Relaxed structures: LaOCl on GaTe

In the stack, the two sheets are strained by up to about 3% to share a cell.

The stack (Cl22Ga24La22O22Te24), relaxed in r2SCAN+rVV10:
114
Lattice="12.4034 0 0 -3.9209 13.9773 0 0 0 27.9057" pbc="T T F"
Te 2.079 1.157 7.004
Te 6.212 1.156 7.005
Te 10.349 1.157 7.005
Te 0.068 4.653 7.004
Te 4.201 4.653 7.003
Te 8.334 4.652 7.004
Te -1.949 8.146 7.005
Te 2.189 8.147 7.005
Te 6.322 8.147 7.005
Te 0.171 11.639 7.006
Te 4.308 11.64 7.006
Te 8.441 11.64 7.006
Ga 0.005 0.013 8.262
Ga 4.136 0.011 8.259
Ga 8.274 0.014 8.257
Ga 2.128 3.508 8.26
Ga 6.259 3.506 8.258
Ga 10.397 3.509 8.256
Ga 0.115 7.003 8.258
Ga 4.249 7.002 8.262
Ga 8.38 7 8.261
Ga -1.905 10.494 8.261
Ga 2.233 10.496 8.26
Ga 6.367 10.495 8.264
Ga 0.006 0.011 10.694
Ga 4.136 0.01 10.692
Ga 8.272 0.011 10.684
Ga 2.13 3.504 10.688
Ga 6.258 3.504 10.688
Ga 10.396 3.507 10.678
Ga 0.115 7.004 10.686
Ga 4.249 7.001 10.694
Ga 8.381 7 10.695
Ga -1.903 10.495 10.698
Ga 2.233 10.497 10.692
Ga 6.367 10.496 10.7
Te 6.205 1.149 11.94
Te 2.076 1.165 11.949
Te 10.341 1.163 11.923
Te 8.337 4.639 11.938
Te 0.073 4.652 11.919
Te 4.206 4.656 11.946
Te 2.195 8.144 11.943
Te 4.302 11.644 11.947
Te -1.944 8.136 11.953
Te 6.327 8.147 11.959
Te 0.166 11.634 11.955
Te 8.439 11.645 11.961
Cl 10.855 0.798 15.528
Cl 7.116 2.086 15.507
Cl 3.358 3.336 15.5
Cl -0.387 4.613 15.533
Cl 8.291 5.903 15.509
Cl 4.545 7.153 15.493
Cl 0.799 8.429 15.505
Cl 9.473 9.703 15.498
Cl 5.745 10.966 15.502
Cl 2.004 12.242 15.495
Cl -1.74 13.5 15.501
La 4.642 0.803 16.937
La 0.903 2.073 16.941
La 9.566 3.347 16.942
La 5.828 4.616 16.938
La 2.09 5.887 16.941
La -1.651 7.16 16.937
La 7.015 8.429 16.933
La 3.276 9.698 16.939
La -0.466 10.969 16.936
La 8.2 12.238 16.935
La 4.46 13.509 16.939
O 0.311 0.168 18.203
O 6.511 0.168 18.208
O 2.774 1.438 18.208
O 8.974 1.439 18.202
O 5.235 2.71 18.199
O 11.437 2.709 18.21
O 1.497 3.98 18.203
O 7.696 3.982 18.209
O 3.959 5.251 18.207
O 10.159 5.252 18.203
O 0.22 6.523 18.209
O 6.42 6.522 18.2
O 2.682 7.792 18.201
O 8.884 7.794 18.208
O -1.058 9.065 18.201
O 5.144 9.063 18.207
O 1.405 10.333 18.207
O 7.607 10.332 18.201
O -2.334 11.603 18.208
O 3.867 11.604 18.201
O 0.129 12.874 18.201
O 6.33 12.874 18.209
La 10.844 0.804 19.471
La 7.104 2.073 19.471
La 3.366 3.346 19.471
La -0.374 4.615 19.471
La 8.291 5.888 19.471
La 4.553 7.157 19.471
La 0.811 8.428 19.471
La 9.476 9.699 19.471
La 5.739 10.969 19.471
La 1.996 12.237 19.476
La -1.742 13.509 19.471
Cl 4.644 0.805 20.913
Cl 0.903 2.074 20.915
Cl 9.566 3.345 20.914
Cl 5.826 4.615 20.913
Cl 2.09 5.887 20.913
Cl -1.648 7.156 20.915
Cl 7.013 8.427 20.914
Cl 3.274 9.7 20.914
Cl -0.464 10.97 20.914
Cl 8.2 12.239 20.914
Cl 4.459 13.51 20.914
